Relaxed surfaces of ScTi4N5 (Immm)

Miller indices refer to the conventional cell with roughly a = 3.0 Å, b = 4.3 Å, c = 15.2 Å. A slab's termination, or an adsorbate's site, needn't be the most stable one. Unless it was free, the lattice is the bulk crystal's, which may come from another functional.

A (010) slab with CO added as an adsorbate (CN40OSc8Ti32), relaxed in RPBE with the first 40 atoms held:
82
Lattice="6.1099 0 0 0 15.2799 0 0 0 21.3913" pbc="T T F"
Sc 0 0 6.151
Sc 3.055 0 6.151
N 1.527 1.638 6.156
N 4.582 1.638 6.156
N 1.527 4.614 6.201
N 4.582 4.614 6.201
N 1.527 7.64 6.175
N 4.582 7.64 6.175
N 1.527 10.666 6.201
N 4.582 10.666 6.201
N 1.527 13.642 6.156
N 4.582 13.642 6.156
Ti 0 3.117 6.373
Ti 3.055 3.117 6.373
Ti 0 6.114 6.383
Ti 3.055 6.114 6.383
Ti 0 9.166 6.383
Ti 3.055 9.166 6.383
Ti 0 12.163 6.373
Ti 3.055 12.163 6.373
N 0 0 8.259
N 3.055 0 8.259
N 0 3.058 8.327
N 3.055 3.058 8.327
N 0 12.222 8.327
N 3.055 12.222 8.327
Ti 1.527 1.533 8.377
Ti 4.582 1.533 8.377
Ti 1.527 4.564 8.446
Ti 4.582 4.564 8.446
N 0 6.067 8.369
N 3.055 6.067 8.369
Sc 1.527 7.64 8.44
Sc 4.582 7.64 8.44
N 0 9.213 8.369
N 3.055 9.213 8.369
Ti 1.527 10.716 8.446
Ti 4.582 10.716 8.446
Ti 1.527 13.747 8.377
Ti 4.582 13.747 8.377
Ti 0.001 3.075 10.444
Ti 3.054 3.075 10.444
N 1.527 1.575 10.524
N 4.582 1.57 10.518
Ti 3.056 6.11 10.519
Ti 6.109 6.11 10.519
Ti -0.001 9.175 10.516
Ti 3.056 9.175 10.516
Ti 0.014 12.218 10.469
Ti 3.041 12.218 10.469
N 1.527 13.701 10.491
N 4.582 13.704 10.528
Sc 0.012 15.263 10.472
Sc 3.043 15.263 10.472
N 1.527 4.584 10.562
N 4.582 4.581 10.562
N 1.527 7.641 10.631
N 4.582 7.64 10.631
N 1.527 10.698 10.568
N 4.582 10.7 10.559
Ti 4.582 1.512 12.51
Ti 1.527 1.554 12.512
Ti 1.527 4.536 12.517
Ti 4.582 4.522 12.517
Ti 1.527 10.747 12.526
Ti 4.582 10.754 12.515
Ti 4.582 13.743 12.518
Ti 1.527 13.761 12.642
N 3.078 0.028 12.711
N 6.086 0.028 12.711
N 0.002 3.032 12.686
N 3.053 3.032 12.686
N 0.001 6.004 12.733
N 3.054 6.004 12.733
Sc 1.527 7.643 12.741
Sc 4.582 7.639 12.741
N 0.001 9.273 12.734
N 3.054 9.273 12.734
N 3.073 12.238 12.677
N 6.091 12.238 12.677
C 1.527 13.816 14.839
O 1.527 13.86 15.994

A (010) slab with CO added as an adsorbate (CN40OSc8Ti32), relaxed in RPBE with the first 40 atoms held:
82
Lattice="6.1099 0 0 0 15.2799 0 0 0 21.3913" pbc="T T F"
Sc 0 0 6.151
Sc 3.055 0 6.151
N 1.527 1.638 6.156
N 4.582 1.638 6.156
N 1.527 4.614 6.201
N 4.582 4.614 6.201
N 1.527 7.64 6.175
N 4.582 7.64 6.175
N 1.527 10.666 6.201
N 4.582 10.666 6.201
N 1.527 13.642 6.156
N 4.582 13.642 6.156
Ti 0 3.117 6.373
Ti 3.055 3.117 6.373
Ti 0 6.114 6.383
Ti 3.055 6.114 6.383
Ti 0 9.166 6.383
Ti 3.055 9.166 6.383
Ti 0 12.163 6.373
Ti 3.055 12.163 6.373
N 0 0 8.259
N 3.055 0 8.259
N 0 3.058 8.327
N 3.055 3.058 8.327
N 0 12.222 8.327
N 3.055 12.222 8.327
Ti 1.527 1.533 8.377
Ti 4.582 1.533 8.377
Ti 1.527 4.564 8.446
Ti 4.582 4.564 8.446
N 0 6.067 8.369
N 3.055 6.067 8.369
Sc 1.527 7.64 8.44
Sc 4.582 7.64 8.44
N 0 9.213 8.369
N 3.055 9.213 8.369
Ti 1.527 10.716 8.446
Ti 4.582 10.716 8.446
Ti 1.527 13.747 8.377
Ti 4.582 13.747 8.377
Ti 3.056 3.074 10.445
Ti 6.108 3.074 10.445
Ti 3.056 12.206 10.445
Ti 6.108 12.206 10.445
Sc 0.001 0 10.452
Sc 3.054 0 10.452
N 1.527 1.574 10.52
N 4.582 1.571 10.522
Ti 3.07 6.122 10.539
Ti 6.094 6.122 10.538
Ti 3.07 9.158 10.539
Ti 6.094 9.157 10.538
N 1.527 13.706 10.52
N 4.582 13.708 10.521
N 1.527 4.585 10.559
N 4.582 4.581 10.564
N 1.527 7.64 10.641
N 4.582 7.64 10.627
N 1.527 10.695 10.559
N 4.582 10.699 10.564
Ti 1.527 1.529 12.508
Ti 4.582 1.526 12.509
Ti 1.527 4.526 12.513
Ti 4.582 4.517 12.521
Ti 1.527 10.754 12.513
Ti 4.582 10.761 12.52
Ti 1.527 13.751 12.509
Ti 4.582 13.753 12.509
N 0 0 12.716
N 3.054 0 12.716
N -0.001 3.02 12.688
N 3.055 3.019 12.688
N 0.007 5.989 12.724
N 3.047 5.989 12.724
N 0.007 9.29 12.724
N 3.047 9.291 12.724
N 3.055 12.26 12.688
N 6.109 12.26 12.688
Sc 1.527 7.64 12.752
Sc 4.582 7.64 12.824
C 4.598 7.623 15.281
O 4.616 7.605 16.431
